Relaxed crystal structures

Bi3SbSe6 (P21/m), relaxed in r2SCAN+rVV10:
{"group": "P2_1/m", "cell": {"a": 12.197, "b": 4.093, "c": 12.313, "beta": 107.94}, "sites": [["Bi", "2e", 0.0451, 0.25, 0.3364], ["Bi", "2e", 0.4246, 0.25, 0.8526], ["Bi", "2e", 0.6528, 0.25, 0.5692], ["Sb", "2e", 0.8157, 0.25, 0.0231], ["Se", "2e", 0.0349, 0.25, 0.8861], ["Se", "2e", 0.2344, 0.25, 0.2616], ["Se", "2e", 0.3906, 0.25, 0.0688], ["Se", "2e", 0.431, 0.25, 0.608], ["Se", "2e", 0.752, 0.25, 0.2088], ["Se", "2e", 0.8702, 0.25, 0.5069]]}

Sb2TeSe2 (R-3m), relaxed in r2SCAN+rVV10:
{"group": "R-3m", "cell": {"a": 4.117, "c": 29.584}, "sites": [["Sb", "6c", 0, 0, 0.403], ["Te", "3a", 0, 0, 0], ["Se", "6c", 0, 0, 0.2131]]}
